Relaxed surfaces of La4Zn2O (I4/mmm)

Miller indices refer to the conventional cell with roughly a = 5.1 Å, c = 14.9 Å. A slab's termination, or an adsorbate's site, needn't be the most stable one. Unless it was free, the lattice is the bulk crystal's, which may come from another functional.

A (107) slab (48 La, 12 O and 24 Zn atoms), relaxed in r2SCAN+rVV10:
84
Lattice="10.0712 0 0 -2.5178 19.0901 0 0 0 27.2492" pbc="T T F"
La 0.004 2.105 7.606
Zn 0.082 15.819 8.091
Zn 4.95 15.838 8.064
La 2.497 13.534 8.438
La 7.576 13.529 8.453
La 2.757 0.152 8.606
La 7.316 0.164 8.635
O -0.002 0.181 8.763
O 5.033 0.056 9.071
Zn 2.322 2.998 9.486
Zn 7.75 3.015 9.474
La 7.554 16.907 9.493
La 5.027 4.679 9.618
Zn 0.002 11.406 9.818
Zn 5.034 11.401 9.831
La 2.515 16.798 9.83
La 0.005 4.96 9.884
La 7.59 8.743 10.348
La 2.485 8.735 10.351
O 7.559 14.534 10.609
O 2.513 14.448 10.709
La 5.045 14.505 10.717
La -0.011 14.522 10.785
La 0.019 1.06 11.147
La 5.01 1.088 11.318
Zn -0.087 17.594 11.288
Zn 5.122 17.562 11.261
La 2.503 12.095 11.553
La 7.57 12.119 11.553
Zn 5.036 6.736 11.798
Zn -0.001 6.913 11.989
La 2.621 3.962 12.346
La 7.449 3.953 12.336
O 2.507 9.731 12.514
O 7.567 9.753 12.501
La 5.039 9.767 12.592
La -0.001 9.858 12.719
La 7.511 15.559 13.083
Zn 5.036 12.788 13.202
La 2.559 15.448 13.194
Zn 0 12.852 13.313
La 2.57 7.463 13.628
La 7.501 7.472 13.621
Zn 0 2.083 13.936
Zn 5.035 2.147 14.047
La 4.994 18.576 14.055
La 0.042 18.466 14.166
La 0.001 5.077 14.531
O 2.504 5.182 14.748
La 5.032 5.168 14.657
O 7.564 5.203 14.735
La 2.622 10.981 14.913
La 7.45 10.973 14.903
Zn 0.001 8.022 15.26
Zn 5.035 8.199 15.451
La 2.502 2.816 15.696
La 7.568 2.84 15.696
La 5.061 13.847 15.931
Zn 7.641 16.431 15.962
Zn 2.431 16.463 15.988
La -0.019 13.874 16.103
La 0.011 0.413 16.464
La 5.026 0.429 16.532
O 7.558 0.487 16.54
O 2.513 0.401 16.64
La 2.481 6.191 16.901
La 7.587 6.2 16.898
Zn -0.002 3.529 17.431
Zn 5.037 3.534 17.419
La -0.005 9.975 17.365
La 5.039 17.227 17.419
La 5.044 10.256 17.631
Zn 2.321 11.92 17.775
Zn 7.749 11.937 17.764
La -0.001 17.118 17.756
O 5.038 14.879 18.178
O 0.002 14.754 18.486
La 2.755 14.771 18.614
La 7.314 14.783 18.643
La 2.495 1.406 18.796
La 7.574 1.401 18.812
Zn 2.604 18.187 19.185
Zn 7.471 18.206 19.158
La -0.004 12.83 19.643

A (113) slab (32 La, 8 O and 16 Zn atoms), relaxed in r2SCAN+rVV10:
56
Lattice="7.1214 0 0 3.5607 18.1472 0 0 0 26.5313" pbc="T T F"
La 1.697 4.69 7.997
La 5.424 4.69 7.997
Zn 7.121 7.179 7.956
La 7.121 1.61 8.4
La 3.561 7.917 8.577
Zn 3.561 2.186 8.656
O 3.561 14.01 8.896
La 5.387 12.74 9.413
La 8.856 12.74 9.413
O 7.121 3.804 9.612
Zn 7.121 15.277 9.606
La 7.121 9.477 9.815
Zn 3.561 10.314 10.126
La 3.561 15.911 10.063
Zn 3.561 5.318 10.426
La 7.121 17.9 10.943
O 7.121 11.806 11.029
La 1.813 2.897 11.144
La 5.308 2.897 11.144
La 7.121 5.947 11.15
Zn 7.121 0.419 11.461
Zn 3.561 13.293 12.09
La 3.561 7.526 12.43
La 7.121 14.068 12.47
O 3.561 1.8 12.615
La 5.338 10.845 12.561
La 8.905 10.845 12.561
Zn 7.121 8.319 12.909
Zn 7.121 3.182 13.622
O 3.561 9.701 13.916
La 1.784 0.656 13.97
La 5.338 0.656 13.97
La 3.561 3.975 14.101
La 3.561 15.58 14.062
Zn 7.121 16.355 14.441
Zn 7.121 11.082 15.07
La 7.121 5.554 15.381
La 1.813 8.604 15.387
La 5.308 8.604 15.387
O 3.561 17.842 15.502
La 3.561 11.749 15.589
Zn 3.561 6.183 16.105
Zn 3.561 1.187 16.405
La 7.121 13.737 16.468
La 7.121 2.024 16.716
O 7.121 7.697 16.919
Zn 3.561 14.372 16.925
La 5.295 16.908 17.118
La 8.947 16.908 17.118
O 7.121 15.639 17.635
Zn 3.561 9.315 17.875
La 3.561 3.585 17.955
La 7.121 9.891 18.132
La 1.697 6.811 18.535
La 5.424 6.811 18.535
Zn 7.121 4.322 18.576

A (219) slab (64 La, 16 O and 32 Zn atoms), relaxed in r2SCAN+rVV10:
112
Lattice="11.2599 0 0 4.504 25.02 0 0 0 26.2034" pbc="T T F"
La 14.497 23.814 7.634
La 9.877 11.652 8.153
Zn 3.594 2.209 8.339
Zn 11.409 14.812 8.314
La 6.671 24.086 8.31
O 11.991 10.872 8.394
La 6.752 3.605 8.642
La 3.437 16.007 8.551
Zn 5.04 21.553 8.659
La 2.281 12.554 8.801
La 5.854 0.123 8.866
Zn 8.787 8.871 8.876
O 4.528 25.009 9.128
La 5.755 7.903 9.272
La 13.569 20.417 9.313
O 8.05 12.398 9.402
La 5.782 13.273 9.485
Zn 6.76 16.422 9.583
Zn 9.996 4.109 9.698
La 10.214 17.673 9.697
La 9.032 1.068 9.812
La 2.26 5.198 9.771
La 12.259 9.333 9.999
Zn 4.396 10.587 9.988
Zn 12.475 23.199 9.957
La 1.098 1.899 10.245
O 3.496 14.275 10.244
La 9.29 21.958 10.253
La 9.081 14.356 10.391
O 6.733 1.837 10.453
La 5.806 19.501 10.848
Zn 13.553 17.963 10.881
Zn 5.569 5.556 11.001
Zn 7.945 24.814 10.976
La 9.012 6.998 11.087
La 12.451 15.141 11.092
La 4.471 2.658 11.168
Zn 11.327 12.328 11.179
La 4.479 23.39 11.173
La 7.845 10.841 11.257
O 2.191 3.747 11.664
La 4.603 16.082 11.723
O 10.205 16.23 11.675
La 7.86 3.598 11.925
Zn 9.066 19.892 12.224
Zn 12.306 7.456 12.372
La 4.411 8.903 12.431
La 3.437 12.741 12.44
Zn 6.758 14.096 12.368
La 7.918 17.027 12.425
Zn 10.187 1.625 12.514
La 11.203 4.523 12.55
La 12.387 21.513 12.529
La 6.749 0.185 12.573
O 5.666 18.008 12.97
La 3.301 5.478 13.142
La 11.337 17.978 13.062
O 8.972 5.448 13.233
La 7.889 23.271 13.63
La 2.25 1.942 13.675
La 3.435 18.932 13.653
Zn 4.451 21.83 13.689
La 6.72 6.429 13.779
Zn 7.88 9.36 13.835
La 11.201 10.715 13.764
La 10.226 14.552 13.772
Zn 13.592 15.999 13.831
Zn 5.572 3.563 13.98
La 6.778 19.858 14.278
O 4.433 7.226 14.529
La 10.035 7.374 14.481
O 12.447 19.709 14.54
La 6.792 12.614 14.947
La 10.159 0.066 15.03
Zn 3.311 11.128 15.024
La 10.167 20.797 15.035
La 2.187 8.314 15.111
La 5.626 16.457 15.117
Zn 9.069 17.899 15.203
Zn 11.197 23.662 15.228
Zn 1.085 5.493 15.322
La 8.832 3.954 15.356
La 5.557 9.099 15.812
O 7.905 21.618 15.75
La 5.348 1.497 15.95
O 11.142 9.181 15.959
La 13.54 21.557 15.959
Zn 2.163 0.256 16.246
Zn 10.242 12.869 16.215
La 13.639 14.123 16.204
La 12.378 18.258 16.432
La 5.606 22.388 16.391
La 4.424 5.783 16.506
Zn 4.642 19.347 16.505
Zn 7.878 7.034 16.621
La 8.856 10.183 16.718
O 6.587 11.057 16.801
La 1.069 3.038 16.891
La 8.883 15.553 16.931
O 14.613 23.466 17.075
Zn 5.851 14.585 17.328
La 8.784 23.333 17.337
La 12.357 10.902 17.402
Zn 9.598 1.903 17.545
La 7.886 19.851 17.561
La 11.201 7.449 17.653
O 2.647 12.583 17.81
Zn 3.229 8.644 17.89
Zn 11.044 21.247 17.864
La 12.471 24.389 17.893
La 4.761 11.804 18.05
La 4.645 24.661 18.57

A (111) slab (24 La, 6 O and 12 Zn atoms), relaxed in r2SCAN+rVV10 with the first 17 atoms held:
42
Lattice="7.1214 0 0 -3.5607 15.0961 0 0 0 26.0207" pbc="T T F"
La 1.78 6.708 11.28
La 5.341 6.708 11.28
O 0 14.256 11.28
Zn 0 0.862 11.693
La 3.561 1.78 11.916
La 0 3.668 12.374
Zn 3.561 4.586 12.597
O 0 6.288 13.01
La -1.78 13.836 13.01
La 1.78 13.836 13.01
Zn 3.561 7.99 13.423
La 0 8.909 13.646
La 3.561 10.796 14.104
Zn 0 11.714 14.327
La 1.78 5.868 14.74
La 5.341 5.868 14.74
O 3.561 13.416 14.74
O 0 0.628 8.447
La 3.561 5.513 8.352
La 0 2.829 8.822
Zn 0 5.992 8.869
Zn 3.561 2.413 8.998
La -1.736 14.713 9.446
La 1.736 14.713 9.446
O 3.561 7.283 9.656
Zn 0 8.71 9.852
La 3.561 9.634 10.232
La 0 11.541 10.907
Zn 3.561 12.564 10.866
La 0 1.035 15.148
Zn 0 15.057 15.158
La 3.561 2.858 15.565
Zn 0 3.809 16.156
O 3.561 5.361 16.482
La -1.896 13.147 16.583
La 1.896 13.147 16.583
La 3.561 7.977 16.926
Zn 0 6.926 17.037
La 0 9.858 17.086
Zn 3.561 10.839 17.491
La 1.906 4.89 18.207
La 5.215 4.89 18.207

A (111) slab (24 La, 6 O and 12 Zn atoms), relaxed in r2SCAN+rVV10 with the first 18 atoms held:
42
Lattice="7.1214 0 0 -3.5607 15.0961 0 0 0 25.6076" pbc="T T F"
Zn 3.561 12.554 10.867
La 1.78 6.708 11.28
La 5.341 6.708 11.28
O 0 14.256 11.28
Zn 0 0.862 11.693
La 3.561 1.78 11.916
La 0 3.668 12.374
Zn 3.561 4.586 12.597
O 0 6.288 13.01
La -1.78 13.836 13.01
La 1.78 13.836 13.01
Zn 3.561 7.99 13.423
La 0 8.909 13.646
La 3.561 10.796 14.104
Zn 0 11.714 14.327
La 1.78 5.868 14.74
La 5.341 5.868 14.74
O 3.561 13.416 14.74
La 1.89 7.653 7.801
La 5.231 7.653 7.801
O 0 0.417 8.397
Zn 3.561 1.793 8.548
La 0 2.601 8.626
Zn 0 5.635 9.032
La 3.561 4.615 9.115
La -1.736 14.554 9.426
La 1.736 14.554 9.426
O 3.561 7.216 9.526
Zn 0 8.754 9.847
La 3.561 9.688 10.409
La 0 11.51 10.913
Zn 3.561 0.121 15.126
La 0 1.061 15.122
La 3.561 3.095 15.943
Zn 0 3.846 16.174
O 3.561 5.415 16.377
La -1.882 13.166 16.552
La 1.882 13.166 16.552
Zn 0 7.148 16.811
La 3.561 7.658 17.065
La 0 10.012 17.189
Zn 3.561 10.72 17.315

A (114) slab (40 La, 10 O and 20 Zn atoms), relaxed in r2SCAN+rVV10:
70
Lattice="10.8257 0 0 -4.6846 13.4504 0 0 0 28.4137" pbc="T T F"
O 6.124 13.397 8.464
La 7.541 4.505 8.731
La 5.402 1.842 8.788
La 6.542 7.997 8.843
La 2.983 8.441 8.83
La 5.351 11.256 8.763
La 9.086 1.39 8.91
Zn 4.601 5.437 9.159
Zn 2.323 12.215 9.156
Zn -0.384 4.297 9.342
Zn -2.507 10.415 9.33
La 1.71 0.319 9.845
La -0.793 7.354 10.151
O 7.239 2.577 10.282
O 4.891 9.21 10.258
La 2.053 4.432 11.094
La -0.231 11.189 11.093
Zn 7.381 6.299 11.343
Zn 5.04 13.042 11.454
La 6.823 0.473 11.676
Zn 3.833 1.332 11.675
La 5.554 3.865 11.688
La 4.493 7.18 11.742
Zn 1.546 8.065 11.683
La 3.278 10.589 11.667
La 6.781 9.934 12.049
La 9.07 3.277 12.084
O 3.807 5.124 13.01
O 1.524 11.837 12.991
La 0.794 0.312 13.596
La -1.671 6.997 13.694
Zn 6.212 2.19 14.186
La 3.213 3.004 14.207
Zn 0.215 3.818 14.228
La 1.999 6.356 14.202
Zn 3.846 8.889 14.221
La 0.871 9.73 14.207
Zn -2.104 10.57 14.193
La -0.257 13.103 14.212
La 3.413 12.462 14.72
La 5.633 5.697 14.817
O 2.619 0.885 15.404
O 0.218 7.622 15.423
La 8.182 2.732 16.329
La 5.786 9.525 16.365
La 0.872 2.144 16.725
Zn 2.593 4.676 16.739
La -0.397 5.536 16.738
La -1.537 8.87 16.747
Zn 0.196 11.394 16.73
La -2.751 12.279 16.672
Zn 7.527 6.417 16.96
Zn 5.186 13.16 17.071
La 4.373 1.577 17.319
La 1.973 8.27 17.32
O -0.813 3.431 18.132
O -3.15 10.249 18.156
La 2.535 12.105 18.262
La 4.717 5.69 18.569
Zn 6.811 1.711 19.072
Zn 4.249 9.045 19.084
Zn 1.826 0.571 19.254
Zn -0.581 7.244 19.258
La 8.166 4.619 19.504
La 1.024 4.166 19.626
La -1.241 11.018 19.584
La 6.026 11.462 19.571
La 9.712 1.504 19.683
La 7.217 8.203 19.651
O 6.444 6.062 19.95

A (100) slab (20 La, 5 O and 10 Zn atoms), relaxed in r2SCAN+rVV10:
35
Lattice="5.0356 0 0 0 14.6702 0 0 0 25.7112" pbc="T T F"
La 2.518 0 7.676
O 0 0 7.79
La 2.518 7.335 7.797
Zn 0 5.554 8.041
Zn 0 9.116 8.041
La 0 2.548 8.173
La 0 12.122 8.173
Zn 2.518 1.731 10.227
Zn 2.518 12.939 10.227
La 0 7.335 10.326
O 2.518 7.335 10.267
La 0 0 10.399
La 2.518 4.678 10.447
La 2.518 9.992 10.447
O 0 0 12.856
La 2.518 0 12.856
La 0 2.694 12.856
Zn 0 5.61 12.856
La 2.518 7.335 12.856
Zn 0 9.061 12.856
La 0 11.976 12.856
La 0 0 15.312
La 2.518 4.678 15.264
La 2.518 9.992 15.264
La 0 7.335 15.385
O 2.518 7.335 15.444
Zn 2.518 1.731 15.485
Zn 2.518 12.939 15.485
La 0 2.548 17.538
La 0 12.122 17.538
Zn 0 5.554 17.67
Zn 0 9.116 17.67
O 0 0 17.921
La 2.518 7.335 17.914
La 2.518 0 18.035

A (103) slab (16 La, 4 O and 8 Zn atoms), relaxed in r2SCAN+rVV10 with the first 10 atoms held:
28
Lattice="5.0356 0 0 -2.5178 10.5289 0 0 0 29.1748" pbc="T T F"
La 2.518 1.425 12.902
La 2.518 5.11 13.082
La 2.518 8.795 13.263
Zn 0 6.33 14.339
La 0 3.304 14.836
O 2.518 3.304 14.836
Zn 0 0.277 15.334
La 0 8.342 16.41
La 2.518 1.498 16.59
La 2.518 5.182 16.771
La 2.518 0.141 7.836
O 0 0.207 8.182
Zn 0 7.225 8.307
La 2.518 4.987 9.468
La 2.518 8.643 9.525
La 0 1.787 9.949
Zn 0 9.932 10.798
La 0 6.915 11.313
O 2.518 6.859 11.297
Zn 0 3.944 11.83
Zn 0 2.678 17.908
La 2.518 10.148 18.32
O 0 10.18 18.37
Zn 2.518 7.145 19.124
La 0 5.101 19.434
La 2.518 1.77 20.02
La 0 8.747 20.321
Zn 0 0.181 21.23

A (219) slab (32 La, 8 O and 16 Zn atoms), relaxed in r2SCAN+rVV10 with the first 22 atoms held:
56
Lattice="11.2599 0 0 -3.378 12.51 0 0 0 25.7468" pbc="T T F"
La 9.008 7.054 10.917
Zn 5.63 5.588 11.023
La 4.504 2.736 11.121
Zn 0 12.395 11.219
La 7.882 10.929 11.325
O 2.252 3.649 11.781
La 7.882 3.649 11.781
La 4.504 8.878 12.238
Zn 1.126 7.412 12.343
La 0 4.561 12.441
Zn 10.134 1.71 12.54
La 6.756 0.243 12.645
La 3.378 5.473 13.102
O 9.008 5.473 13.102
La 0 10.702 13.558
Zn 7.882 9.236 13.664
La 6.756 6.385 13.762
Zn 5.63 3.534 13.86
La 2.252 2.068 13.966
La -1.126 7.297 14.422
O 4.504 7.297 14.422
La 10.134 0.017 14.879
La 6.508 11.331 7.741
Zn 3.531 2.262 8.361
O 0.95 10.782 8.449
La -1.161 11.512 8.374
La 6.791 3.58 8.561
Zn 8.202 8.975 8.654
La 5.757 0.062 8.908
La 5.475 7.696 9.077
O 7.905 12.381 9.276
Zn 10.075 4.063 9.632
La 2.253 5.147 9.707
La 9.046 1.025 9.83
Zn 4.524 10.672 9.906
La 1.379 9.224 10.006
La 1.142 1.85 10.381
O 6.755 1.863 10.369
La 2.26 8.326 15.005
La 8.913 3.915 15.153
Zn 1.18 5.37 15.325
Zn 3.339 11.213 15.277
La 5.633 9.032 15.726
O -0.029 9.187 15.805
La 5.658 1.621 16.064
Zn 2.332 0.372 16.35
La 4.409 5.761 16.428
Zn 7.974 6.954 16.578
La -2.32 10.117 16.562
O 6.646 10.966 16.793
La 0.705 2.937 17.007
Zn 8.845 1.907 17.259
La 1.033 10.875 17.305
La 0.057 7.453 17.584
Zn 3.265 8.729 17.802
La 4.911 11.602 18.034
